Relaxed structures: amorphous Ge28As22Sb20Te30

A learned potential made each cell by melting and quenching, and DFT then relaxed it at 0 K.

A cell of the glass, with its volume free (22 As, 28 Ge, 20 Sb and 30 Te atoms), relaxed in r2SCAN+rVV10:
100
Lattice="14.3673 0 0 0 14.3673 0 0 0 14.3673" pbc="T T T"
Ge 7.416 6.706 0.38
Te 7.066 0.028 0.582
Te 3.45 13.903 0.624
Sb 11.719 13.36 0.678
As 10.384 7.567 0.881
Sb 14.217 7.627 0.881
Ge 0.853 14.031 0.858
Te 0.579 2.233 0.958
Te 3.41 9.39 1.181
As 13.985 10.253 1.439
Ge 10.222 9.926 1.611
Ge 4.115 2.875 1.897
Ge 11.698 3.171 1.892
Te 8.936 3.698 1.927
Te 2.675 5.093 2.223
Ge 12.2 7.037 2.538
Ge 7.111 8.266 2.453
As 8.031 10.602 2.62
Ge 7.925 1.346 2.832
Ge 1.512 9.912 2.951
Sb 4.65 11.833 3.036
As 12.132 10.664 3.063
Sb 10.121 14.151 3.092
Te 0.262 13.448 3.35
As 4.797 7.749 3.381
As 12.783 4.866 3.466
As 12.228 1.315 3.574
Te 5.982 3.674 3.906
Te 8.653 6.845 4.246
As 2.203 11.895 4.246
Sb 1.296 3.744 4.347
As 12.326 8.644 4.433
Te 1.5 7.902 4.613
Te 2.668 1.189 4.794
As 4.847 9.718 4.846
Te 6.053 13.718 4.832
Ge 8.686 10.751 4.972
Ge 5.096 5.91 5.072
Te 9.624 3.368 5.246
Ge 10.069 8.773 5.414
Ge 11.768 5.164 5.793
Sb 9.601 13.144 5.796
Ge 4.566 2.56 5.952
Sb 11.761 1.715 6.217
Ge 2.735 9.624 6.277
Te 12.363 12.622 6.257
Ge 7.166 6.283 6.437
Ge 6.695 10.251 6.361
Te 3.056 4.803 6.507
As 13.625 3.538 6.722
Ge 5.674 12.38 7.085
Ge 7.912 3.985 7.197
As 7.522 0.84 7.601
Sb 3.116 12.929 7.723
Te 13.634 7.668 7.83
Sb 0.12 10.342 7.833
Te 10.047 8.254 7.964
Ge 5.751 2.538 8.172
Te 3.61 7.957 8.248
Sb 7.136 8.325 8.17
Ge 12.565 13.663 8.735
Te 9.929 3.913 8.998
As 6.882 13.304 9.042
Te 9.18 11.947 9.062
As 0.214 0.853 9.2
Sb 3.569 1.087 9.175
As 13.511 3.157 9.21
Ge 8.98 1.484 9.449
Ge 2.041 9.619 9.558
Ge 1.224 4.625 9.735
Te 13.092 11.425 10.078
As 10.516 14.03 10.111
Ge 14.175 6.698 10.233
Te 6.168 5.222 10.289
Te 3.355 11.748 10.287
Sb 8.842 6.227 10.788
Sb 5.9 9.422 11.277
Sb 5.227 0.442 11.505
As 12.04 6.373 11.523
As 7.649 1.697 11.568
Ge 14.268 0.909 11.691
Sb 4.341 6.93 11.723
Te 1.101 8.544 11.712
Sb 11.855 2.128 11.86
Sb 4.187 3.102 12.003
Te 1.036 4.689 12.473
Te 8.16 8.459 12.752
As 8.739 14.179 12.805
Ge 1.733 2.191 12.913
Te 14.233 12.903 12.907
Te 9.42 4.771 13.076
Sb 12.651 4.513 13.347
Sb 12.174 8.376 13.31
Te 5.902 11.267 13.416
Sb 3.087 11.456 13.587
Te 10.156 11.393 13.797
As 10.512 1.136 13.983
Ge 7.655 2.885 13.976
As 5.348 3.981 14.269
As 4.897 6.424 14.293

A cell of the glass, with its volume free (22 As, 28 Ge, 20 Sb and 30 Te atoms), relaxed in r2SCAN+rVV10:
100
Lattice="14.3862 0 0 0 14.3862 0 0 0 14.3862" pbc="T T T"
Sb 0.985 0.767 0.229
As 1.536 10.809 0.327
Sb 8.494 11.421 0.418
Ge 4.589 14.223 0.379
Ge 10.614 0.767 0.803
As 0.091 8.771 0.79
As 10.901 10.162 0.834
Sb 12.165 4.961 1.123
Ge 1.414 6.739 1.108
Te 3.263 2.134 1.192
Ge 8.507 14.033 1.437
As 13.755 2.53 1.546
As 9.735 6.388 1.596
Sb 8.346 4.102 1.658
Ge 3.78 7.253 1.733
Sb 1.617 13.138 2.26
Te 5.216 12.667 2.432
Te 13.177 12.616 2.491
As 12.028 1.251 2.816
Te 7.164 8.757 2.893
Te 3.086 9.454 2.956
Te 14.082 6.168 3.085
Te 4.588 5.241 3.166
Sb 1.215 3.429 3.263
Te 10.924 3.608 3.384
Te 9.721 12.167 3.629
Sb 7.295 14.222 3.798
Ge 9.178 7.324 3.989
Sb 14.177 10.15 4.04
Te 5.739 2.293 4.317
Te 1.21 0.792 4.4
Te 11.546 9.21 4.566
Sb 6.571 10.654 4.914
As 5.667 6.639 5.165
Te 7.853 5.253 5.291
Sb 3.919 0.501 5.508
Te 9.472 1.36 5.685
Sb 2.025 5.926 5.712
Sb 3.886 9.715 5.696
As 2.549 12.117 5.903
Ge 10.385 13.231 5.88
As 12.662 14.131 6.083
Ge 12.385 5.229 6.35
Sb 14.155 11.886 6.323
Ge 12.674 7.758 6.475
Te 0.864 8.463 6.495
As 6.299 13.479 7.014
As 3.104 2.358 7.318
Te 4.314 5.782 7.32
Te 7.364 9.22 7.254
Ge 7.915 0.86 7.734
Te 0.27 4.705 7.75
As 9.869 12.093 8.067
Te 1.186 0.749 8.252
Sb 10.6 5.838 8.348
As 11.814 9.164 8.309
Ge 7.459 11.642 8.33
Ge 12.113 0.276 8.47
As 6.853 2.952 8.495
Sb 2.624 12.227 8.653
Ge 13.955 10.527 8.764
Ge 4.869 13.708 9.004
Ge 4.753 1.778 9.071
Ge 12.917 2.59 9.148
As 9.701 14.241 9.148
Te 4.003 9.797 9.344
Sb 0.315 6.726 9.97
As 12.077 7.371 9.963
Te 13.106 12.789 10.025
Te 7.435 6.618 10.13
Te 10.578 3.668 10.18
Ge 7.97 2.942 10.838
Sb 6.123 12.162 10.794
Ge 1.613 0.968 10.895
Sb 10.215 10.384 11.017
Sb 7.472 9.282 11.079
As 0.213 9.553 11.327
Te 3.701 2.521 11.357
Sb 8.002 14.35 11.463
Ge 2.742 9.397 11.621
As 1.931 12.992 11.601
Te 13.77 2.068 11.661
Te 3.529 6.929 11.936
Ge 8.24 5.286 12.228
As 13.556 5.711 12.24
Ge 9.573 12.492 12.614
Ge 0.162 11.589 12.831
Ge 4.063 12.761 12.771
Ge 13.453 8.089 13.036
As 10.983 8.818 13.168
As 11.54 13.892 13.264
Ge 9.039 7.258 13.747
Ge 7.201 8.942 13.745
As 3.713 10.452 13.668
Te 1.067 4.746 13.791
Te 6.125 4.879 13.938
Te 6.873 0.949 14.047
Te 10.101 3.062 13.958
Ge 5.168 7.39 13.992
Ge 12.487 11.92 14.368

A cell of the glass, with its volume free (22 As, 28 Ge, 20 Sb and 30 Te atoms), relaxed in r2SCAN+rVV10:
100
Lattice="14.3456 0 0 0 14.3456 0 0 0 14.3456" pbc="T T T"
Te 4.042 1.629 0.117
As 0.248 8.678 0.112
As 2.624 8.91 0.348
Ge 1.476 12.474 0.379
Sb 1.077 4.507 0.461
Ge 10.575 6.283 0.624
As 5.445 6.651 0.777
As 13.895 10.953 0.778
Sb 11.233 2.194 0.946
Ge 1.607 1.918 1.086
Ge 4.997 12.851 1.09
Te 5.73 10.277 1.898
As 13.188 7.529 1.966
Te 11.022 13.107 1.991
Te 8.91 8.033 2.112
Te 9.681 4.299 2.218
Te 3.701 4.52 2.334
Ge 8.371 13.02 2.28
Te 7.546 1.072 2.75
As 0.034 5.514 2.714
Te 2.743 12.77 2.771
Sb 12.98 2.491 3.269
Sb 7.065 6.227 3.293
Ge 1.889 0.873 3.352
Te 2.506 8.921 3.409
Ge 2.278 6.212 3.608
Sb 7.622 11.054 3.916
Ge 14.235 8.651 3.953
Sb 10.677 10.668 3.991
Te 13.907 14.344 4.154
As 3.409 2.113 4.874
Te 5.605 8.162 4.935
Te 13.493 10.854 5.025
Sb 10.823 2.484 5.115
Te 6.524 3.464 5.449
Sb 11.417 5.386 5.371
Sb 7.94 0.619 5.523
As 5.917 13.093 5.609
Te 10.315 13.126 5.597
Sb 8.464 5.645 5.745
As 14.007 6.896 5.754
Te 10.236 8.407 5.812
Ge 1.91 5.816 6.029
Sb 3.217 10.28 6.313
Ge 4.068 0.243 6.383
Sb 1.404 3.186 6.356
Te 2.06 12.836 6.707
Ge 6.544 7.013 7.065
Sb 12.15 2.168 7.606
As 13.645 8.49 7.588
Ge 0.146 0.685 7.8
Ge 6.624 12.483 7.913
Ge 11.81 4.866 8.037
Ge 6.268 3.405 8.083
Ge 2.801 6.914 8.079
Ge 1.643 9.113 8.129
Ge 8.766 11.134 8.22
As 4.599 1.517 8.437
As 4.94 5.667 8.401
Ge 9.999 7.909 8.446
As 8.303 1.776 8.74
Te 7.459 8.777 8.839
Ge 2.675 3.359 8.885
Te 13.331 12.682 8.858
Sb 10.586 0.253 9.075
Ge 13.39 6.533 9.155
Ge 6.515 0.207 9.277
Te 9.522 5.302 9.296
Te 4.761 11.257 9.351
Te 1.397 5.684 10.024
As 11.339 9.349 10.043
Sb 2.635 13.902 10.081
Te 0.823 1.794 10.233
Ge 6.352 5.989 10.518
Sb 1.876 9.9 10.709
As 8.649 11.697 10.755
As 0.614 12.3 10.89
Sb 8.765 3.008 11.079
Te 11.429 2.076 11.169
As 12.198 7.316 11.197
Te 5.115 8.16 11.614
As 9.433 9.486 11.625
As 6.316 11.509 11.594
Ge 6.089 13.982 11.622
Te 5.104 3.958 11.768
Ge 13.946 8.935 11.872
Te 11.677 13.114 12.198
Ge 3.78 14.182 12.506
Te 8.601 6.005 12.938
Ge 12.744 10.834 12.931
Te 7.939 0.637 13.199
Sb 3.407 6.739 13.378
As 3.56 11.938 13.49
Te 12.696 4.084 13.762
As 10.687 9.744 13.798
Sb 7.198 8.455 14.022
Te 0.046 0.28 14.138
Ge 10.154 12.113 14.058
Sb 6.599 4.389 14.171
As 7.755 12.544 14.275

A cell of the glass, with its volume free (22 As, 28 Ge, 20 Sb and 30 Te atoms), relaxed in r2SCAN+rVV10:
100
Lattice="14.3242 0 0 0 14.3242 0 0 0 14.3242" pbc="T T T"
Ge 1.28 6.001 0.161
As 9.235 9.436 0.173
Sb 11.243 0.165 0.417
Sb 4.626 3.538 0.649
As 13.685 7.724 0.596
Ge 1.147 9.391 0.888
Sb 8.075 6.627 1.089
Te 5.079 11.427 1.066
As 0.515 11.766 1.386
As 11.369 11.981 1.386
Sb 2.038 2.182 1.519
Sb 8.663 11.668 1.523
Ge 3.583 6.681 1.821
As 7.883 4.066 2.006
Ge 10.326 4.297 2.242
Ge 6.078 13.844 2.152
Te 13.362 0.856 2.322
As 13.936 4.947 2.483
Te 9.363 0.875 2.77
As 10.262 8.109 2.865
Te 6.027 7.538 3.046
Sb 2.683 11.939 3.026
Ge 12.323 3.145 3.081
Te 3.601 0.346 3.208
Te 2.139 8.552 3.211
Sb 12.81 9.04 3.256
Ge 1.348 3.721 3.693
As 3.211 5.285 4.021
Ge 10.78 6.023 3.996
As 7.795 10.88 4.094
Ge 7.179 5.302 4.156
Te 5.134 3.491 4.341
As 10.81 13.682 4.347
Sb 13.361 6.524 4.532
Ge 9.466 9.256 4.854
Te 0.837 13.203 5.139
Te 6.697 0.123 5.265
Ge 8.748 12.795 5.345
Ge 12.494 3.057 5.577
Te 11.726 10.295 5.681
As 0.618 3.025 5.953
As 9.409 5.4 5.976
As 4.56 10.924 5.99
Ge 11.341 0.933 6.182
Sb 2.781 6.914 6.217
Ge 2.521 0.223 6.846
As 9.01 7.7 6.783
Ge 4.811 13.273 6.752
As 6.578 7.461 6.911
Te 0.764 9.153 7.005
Ge 0.798 5.241 7.107
Ge 11.498 4.739 7.206
Te 5.461 3.049 7.269
Ge 14.061 11.798 7.298
Te 9.208 1.819 7.445
Ge 2.845 10.52 7.715
Sb 6.26 9.966 7.832
Te 9.028 11.925 7.793
As 13.057 6.476 7.974
Sb 12.601 14.045 8.181
Sb 4.285 5.398 8.272
Te 1.856 12.755 8.848
Ge 10.916 3.12 9.034
Sb 10.966 8.845 9.075
Te 5.989 13.331 9.178
Te 13.414 2.137 9.288
Te 1.935 4.356 9.369
Ge 10.369 13.466 9.549
Sb 6.493 6.918 9.635
Te 4.095 9.078 9.551
Te 8.77 5.218 9.915
Te 12.813 10.749 10.028
As 4.23 0.62 10.313
Te 5.761 2.735 10.534
Sb 13.393 5.774 10.536
Te 8.597 9.887 10.547
As 8.744 0.714 10.601
Sb 0.532 8.262 11.047
As 10.536 2.274 11.393
Sb 11.078 7.233 11.511
Ge 10.562 11.762 11.451
As 1.716 2.046 12.031
Te 2.57 11.093 11.992
Sb 3.679 3.929 12.201
As 2.369 6.88 12.353
Te 13.155 13.689 12.431
Sb 8.699 3.937 12.483
Ge 4.621 14.112 12.646
Ge 5.236 11.665 12.652
Ge 12.866 8.77 12.85
Te 8.622 13.479 12.755
Ge 7.287 9.422 12.887
Te 6.454 6.783 13.093
Ge 1.02 12.724 13.479
Te 0.152 3.56 13.618
Ge 11.229 10.631 13.609
As 2.488 0.37 13.712
Sb 3.345 8.861 13.779
Te 10.797 5.261 14.065
Te 6.222 1.282 14.182

A cell of the glass, with its volume free (22 As, 28 Ge, 20 Sb and 30 Te atoms), relaxed in r2SCAN+rVV10:
100
Lattice="14.3537 0 0 0 14.3537 0 0 0 14.3537" pbc="T T T"
Ge 7.096 9.477 0.006
Ge 2.016 11.414 0.291
Te 1.866 6.78 0.374
As 13.186 9.507 0.439
As 4.745 8.989 0.56
Ge 8.449 1.023 0.747
Sb 13.089 14.102 0.657
As 4.294 11.331 1.135
As 9.923 2.949 1.205
As 10.051 13.523 1.446
Te 12.521 6.034 1.527
Te 4.869 3.801 1.611
Ge 10.633 9.74 1.804
Sb 8.056 5.138 2.046
As 0.595 10.286 2.017
Ge 10.155 7.163 2.225
As 8.158 10.102 2.191
Te 6.269 0.441 2.28
Te 13.759 1.831 2.458
Ge 8.02 12.581 2.682
As 13.715 12.216 2.971
Te 5.488 6.17 3.061
Sb 11.088 1.576 3.377
Sb 2.982 2.766 3.472
Te 1.579 5.22 3.785
Ge 11.918 10.753 3.906
Te 3.018 13.568 3.947
Te 6.761 8.871 4.045
Ge 4.749 11.394 4.162
As 11.344 4.013 4.55
Te 3.048 9.309 4.54
Sb 13.104 6.834 4.741
Sb 8.737 4.612 4.799
Te 10.3 7.406 4.941
Te 8.163 1.703 4.975
Ge 0.819 12.664 4.981
As 8.448 12.725 5.139
Ge 13.352 9.417 5.488
Ge 10.838 12.348 5.476
As 11.87 0.217 5.67
Te 4.634 3.179 5.787
As 0.52 2.322 5.926
Ge 1.221 10.43 6.011
Sb 7.782 10.42 6.31
Sb 5.315 0.123 6.522
Sb 2.277 5.875 6.46
Ge 10.039 1.386 6.871
As 10.982 3.665 6.943
Te 5.235 11.52 6.986
Sb 14.291 14.268 7.017
Te 13.932 6.06 7.423
Ge 13.354 3.433 7.516
Sb 2.469 3.099 7.611
Te 7.686 7.248 7.576
Te 11.925 9.296 7.781
Ge 11.275 12.013 7.992
Te 2.823 14.188 8.024
Sb 7.015 4.588 8.469
Sb 1.667 10.628 8.681
Te 3.288 8.402 8.943
Te 8.807 12.134 8.926
Te 6.299 1.124 9.051
Sb 9.096 0.837 9.391
Ge 10.922 5.706 9.43
Ge 9.219 7.596 9.701
Ge 13.839 9.359 9.666
Te 13.348 2.636 10.016
As 12.464 13.047 10.086
As 5.501 6.012 10.153
Te 9.051 3.981 10.378
As 1.748 6.044 10.431
Sb 5.678 9.829 10.687
Sb 9.777 10.001 10.953
Ge 7.153 7.598 11.055
Ge 12.42 10.82 11.054
Ge 14.139 7.39 11.205
Te 4.107 12.741 11.204
Sb 1.704 14.221 11.22
Ge 1.051 3.793 11.335
Te 3.183 2.221 11.513
As 12.029 6.138 11.725
As 10.718 13.835 11.733
As 1.894 10.313 12.423
Ge 3.141 6.641 12.455
Ge 3.975 8.982 12.547
Te 5.147 4.947 12.579
Sb 7.292 11.454 12.595
As 12.389 1.039 12.693
Te 7.281 1.413 12.807
Te 10.626 8.068 13.075
As 10.724 2.8 13.26
Ge 0.517 8.486 13.32
As 12.997 11.509 13.377
Sb 7.916 7.026 13.526
Ge 5.18 12.758 13.628
Ge 12.418 4.538 13.712
Sb 10.304 11.871 13.716
Te 0.41 3.387 13.82
Ge 4.984 0.842 14.218
Te 1.618 14.056 14.283

A cell of the glass, with its volume free (22 As, 28 Ge, 20 Sb and 30 Te atoms), relaxed in r2SCAN+rVV10:
100
Lattice="14.4122 0 0 0 14.4122 0 0 0 14.4122" pbc="T T T"
Sb 1.966 2.13 0.336
As 7.538 9.526 0.265
Ge 13.343 10.121 0.315
As 14.332 7.823 0.534
Te 2.392 11.885 0.856
Ge 2.331 7.797 1.14
Te 13.908 14.336 1.333
Ge 9.789 9.732 1.469
Te 9.352 14.28 1.528
Ge 7.934 2.084 1.779
Ge 5.607 9.376 1.829
Sb 12.361 12.168 1.941
Te 6.167 5.743 1.956
Te 10.004 7.085 1.974
Te 6.221 12.018 2.317
Te 13.234 4.306 2.351
Te 5.681 1.168 2.672
Ge 13.634 6.92 2.708
As 2.787 4.257 2.76
Ge 1.235 9.859 2.998
Ge 3.717 12.388 3.1
Sb 3.621 6.713 3.346
As 2.343 0.102 3.437
Te 9.372 3.519 3.435
As 11.662 7.805 3.836
Ge 7.634 9.84 3.774
Ge 4.543 3.089 4.01
As 13.788 11.334 4.036
Sb 0.802 3.092 4.183
Ge 7.481 5.223 4.151
Te 0.875 7.478 4.648
Te 3.276 10.349 4.644
Ge 0.437 13.45 4.664
Te 12.898 0.93 4.767
Te 11.51 5.616 5.342
Sb 8.638 7.399 5.345
Te 5.973 8.455 5.395
Te 3.21 1.382 5.61
Te 9.597 13.506 5.559
As 5.729 4.413 5.679
Ge 7.941 11.441 5.759
Te 5.673 12.766 6.276
Sb 14.239 4.752 6.478
Sb 0.061 10.214 6.788
Ge 7.543 0.136 6.93
Te 1.478 12.713 6.929
Ge 6.725 2.535 6.958
Sb 12.828 2.31 7.289
Te 9.083 3.665 7.507
As 11.953 10.8 7.586
Ge 5.472 9.893 7.88
Sb 12.067 13.458 7.907
Te 2.629 4.272 8.011
Sb 11.706 7.703 8.001
Sb 8.794 7.276 8.232
Te 8.219 10.229 8.23
Sb 1.041 1.588 8.425
Te 5.31 7.246 8.829
Te 1.273 8.842 8.963
Ge 5.376 2.701 9.1
Te 4.184 0.205 9.251
Ge 7.942 13.849 9.342
Te 12.6 5.463 9.586
As 11.618 9.813 9.823
Te 14.28 13.383 9.769
Ge 10.362 14.095 9.899
Ge 9.256 3.179 10.076
As 7.381 1.645 10.363
As 11.333 1.949 10.374
Ge 2.366 4.423 10.629
Ge 13.819 9.228 10.718
Te 4.34 10.738 10.738
Sb 0.345 2.74 11.009
Ge 6.387 5.262 10.964
Ge 5.756 8.536 11.052
As 9.014 5.255 11.291
Ge 6.326 12.445 11.259
As 8.18 8.997 11.359
Ge 3.808 1.098 11.66
As 4.442 3.553 11.703
As 2.028 6.652 11.677
Sb 13.688 6.768 11.925
Sb 10.594 12.313 11.918
Sb 13.239 13.471 12.439
As 1.529 0.816 12.459
Te 0.352 10.972 12.588
As 7.938 11.053 12.717
Ge 7.563 1.189 12.753
As 5.587 6.863 12.862
Sb 11.471 2.016 13.022
Ge 9.704 0.046 13.357
As 7.889 7.486 13.399
Te 5.377 14.134 13.359
Te 11.199 9.288 13.52
Sb 9.761 4.329 13.681
As 2.179 5.709 13.962
As 7.371 3.233 14.1
As 3.905 3.947 14.106
Sb 14.345 4.126 14.071
Sb 3.743 9.624 14.173
